Relaxed surfaces of Pt7Co11Mn2 (P-1)

Miller indices refer to the conventional cell with roughly a = 5.2 Å, b = 5.3 Å, c = 11.2 Å, alpha = 90.0°, beta = 76.6°, gamma = 120.4°. A slab's termination, or an adsorbate's site, needn't be the most stable one. Unless it was free, the lattice is the bulk crystal's, which may come from another functional.

A (001) slab (11 Co, 2 Mn and 7 Pt atoms, net moment 32.8 μB), relaxed in r2SCAN:
20
Lattice="5.215 0 0 -2.5605 4.636 0 0 0 22.8203" pbc="T T F"
Mn 0.089 4.578 7.004
Pt 1.391 2.244 7.179
Pt -2.516 4.577 7.276
Co 3.942 2.232 7.375
Co 2.644 3.03 9.339
Co 1.388 0.87 9.367
Co 3.839 0.858 9.356
Pt 0.035 3.167 9.363
Pt 0 0 11.41
Co 2.607 0 11.41
Co -1.28 2.318 11.41
Co 1.327 2.318 11.41
Pt 2.62 1.469 13.457
Co 0.01 1.606 13.482
Co -1.185 3.778 13.465
Co 1.267 3.766 13.453
Co -1.288 2.404 15.445
Pt 5.171 0.059 15.544
Pt 1.264 2.392 15.641
Mn 2.566 0.058 15.816

A (011) slab (33 Co, 6 Mn and 21 Pt atoms, net moment 96.4 μB), relaxed in r2SCAN with the first 20 atoms held:
60
Lattice="5.215 0 0 0.0262 11.1537 0 0 0 26.7755" pbc="T T F"
Pt 2.594 8.766 11.579
Pt 3.895 6.404 11.742
Co 5.218 8.704 11.699
Co 1.251 6.504 11.814
Pt 5.215 3.954 11.929
Mn 2.594 4.084 12.003
Co 1.377 1.705 12.191
Co 3.834 1.684 12.197
Co 1.306 10.485 12.977
Co 3.914 10.485 12.977
Co 1.209 8.113 13.762
Co 3.968 8.133 13.756
Mn 5.208 5.733 13.95
Pt 2.586 5.864 14.024
Co 1.336 3.313 14.14
Pt 3.906 3.413 14.211
Co 2.583 1.113 14.254
Pt 5.207 1.051 14.374
Pt 2.587 9.817 15.196
Co 5.194 9.817 15.196
Pt 1.38 7.826 7.286
Pt 5.229 10.148 7.27
Mn 0.125 5.448 7.371
Pt 2.767 5.418 7.445
Co 3.935 7.901 7.396
Co 2.646 10.058 7.422
Co 1.296 3.021 7.855
Co 3.94 3.102 7.884
Co 1.355 0.654 8.624
Co 3.896 0.687 8.589
Co 1.361 9.426 9.374
Co 3.845 9.397 9.358
Mn 2.603 7.089 9.497
Pt 5.197 7.138 9.531
Co 3.985 4.689 9.666
Pt 1.34 4.753 9.738
Co 0.014 2.427 9.838
Pt 2.647 2.396 9.989
Co 2.582 0.001 10.792
Pt 5.216 11.146 10.788
Pt 5.156 7.418 15.982
Co 2.571 7.363 16.121
Pt 1.244 5.059 16.21
Co 3.804 5.144 16.297
Pt 2.607 2.67 16.425
Mn 5.2 2.732 16.455
Co 1.213 0.38 16.616
Co 3.952 0.39 16.624
Co 1.285 9.15 17.353
Co 3.85 9.153 17.364
Co 1.28 6.744 18.157
Co 3.851 6.72 18.154
Co 3.884 1.92 18.544
Pt 5.061 4.397 18.503
Mn 2.49 4.391 18.573
Co 5.185 10.896 18.594
Pt 1.211 2.007 18.675
Pt 2.591 10.885 18.791
Co 2.558 8.406 19.269
Pt 5.169 8.503 19.449

A (1-10) slab (33 Co, 6 Mn and 21 Pt atoms, net moment 96.9 μB), relaxed in r2SCAN with the first 20 atoms held:
60
Lattice="5.2961 0 0 -2.4943 10.7961 0 0 0 26.8077" pbc="T T F"
Mn -1.226 6.241 11.656
Pt 1.428 6.242 11.69
Pt 2.533 1.803 11.859
Co -0.114 1.766 11.961
Co -1.234 10.463 12.3
Co 1.414 10.463 12.3
Co 0.141 8.363 12.638
Pt 2.79 8.326 12.74
Mn 1.253 3.888 12.943
Pt 3.895 3.887 12.909
Pt 0.012 6.048 13.963
Co 2.672 6.016 14.016
Co 1.084 1.47 14.086
Co 3.918 1.501 14.072
Pt 0.027 10.129 14.558
Co 2.675 10.129 14.558
Co -1.37 7.961 15.043
Co 1.465 7.992 15.03
Co -0.124 3.446 15.099
Pt 2.536 3.414 15.152
Mn 1.461 6.787 7.054
Pt -1.198 6.991 7.138
Pt -0.042 2.343 7.433
Co 2.628 2.342 7.571
Co 1.391 0.311 8.008
Co 3.897 0.341 7.989
Mn 4.021 4.568 8.164
Pt 0.275 8.947 8.174
Pt 1.397 4.468 8.252
Co 2.887 8.946 8.326
Co 0.128 6.612 9.403
Pt 2.752 6.592 9.411
Co 1.376 2.136 9.612
Co 3.86 2.137 9.635
Co 0.139 10.749 10.086
Pt 2.781 10.752 10.107
Co 2.615 4.104 10.528
Co -1.069 8.602 10.519
Co 1.37 8.576 10.517
Pt -0.028 4.127 10.562
Mn 1.33 5.569 16.249
Pt 3.961 5.561 16.236
Pt -0.203 1.16 16.36
Co 2.443 1.106 16.467
Co -1.342 9.814 16.782
Co 1.3 9.823 16.8
Co 2.671 7.715 17.135
Pt 0.02 7.648 17.205
Pt 1.157 3.234 17.455
Mn 3.823 3.243 17.46
Co 1.2 0.871 18.582
Co 3.671 0.883 18.571
Co -0.011 5.323 18.671
Pt 2.593 5.27 18.687
Co -0.046 9.569 18.866
Pt 2.606 9.552 19.01
Co -1.369 7.354 19.288
Co 1.332 7.356 19.304
Co 2.457 2.768 19.555
Pt -0.247 2.799 19.679

A (1-11) slab (33 Co, 6 Mn and 21 Pt atoms, net moment 96.3 μB), relaxed in r2SCAN with the first 20 atoms held:
60
Lattice="5.2961 0 0 0.0269 11.0902 0 0 0 26.5427" pbc="T T F"
Pt 5.054 3.617 11.536
Co 2.407 3.625 11.644
Pt 1.12 5.947 11.647
Mn 3.775 5.962 11.677
Pt 2.533 8.351 11.729
Co 5.193 8.343 11.79
Co 1.151 10.537 11.937
Co 3.986 10.56 11.912
Co 1.134 1.845 12.808
Co 3.782 1.845 12.808
Co 1.143 4.242 13.68
Co 3.605 4.22 13.705
Co 2.398 6.437 13.826
Pt 5.058 6.429 13.887
Mn 3.816 8.817 13.94
Co 5.157 0.064 13.972
Pt 1.175 8.832 13.97
Pt 2.509 0.073 14.08
Co 2.394 2.46 15.006
Pt 5.043 2.46 15.006
Mn 1.266 4.698 7.112
Pt 3.95 4.678 7.2
Pt 2.491 2.384 7.261
Pt 0.072 7.056 7.293
Co 5.158 2.366 7.382
Co 2.692 7.064 7.358
Co 1.491 9.304 7.65
Co 3.926 9.255 7.661
Co 3.918 0.608 8.446
Co 1.203 0.618 8.464
Co 1.063 3.016 9.33
Co 3.896 3.018 9.32
Pt 2.501 5.205 9.434
Co 5.157 5.196 9.382
Mn 1.279 7.587 9.522
Pt 3.946 7.566 9.574
Co 2.658 9.946 9.626
Pt 5.294 9.928 9.716
Pt 2.496 1.239 10.64
Co 5.142 1.23 10.637
Pt 2.316 4.882 15.888
Co 4.967 4.859 16.083
Mn 1.042 7.209 16.082
Pt 3.673 7.203 16.053
Pt 5.108 9.576 16.197
Co 1.198 0.687 16.302
Co 3.666 0.672 16.326
Co 2.443 9.586 16.25
Co 1.099 3.04 17.103
Co 3.611 3.012 17.106
Co 3.669 5.535 18.056
Co 0.876 5.563 18.064
Co 4.944 7.69 18.235
Co 2.413 1.31 18.314
Pt 2.277 7.757 18.318
Pt 5.085 1.294 18.441
Pt 3.669 10.11 18.42
Mn 1.048 10.058 18.55
Co 4.97 3.749 18.984
Pt 2.319 3.733 19.199
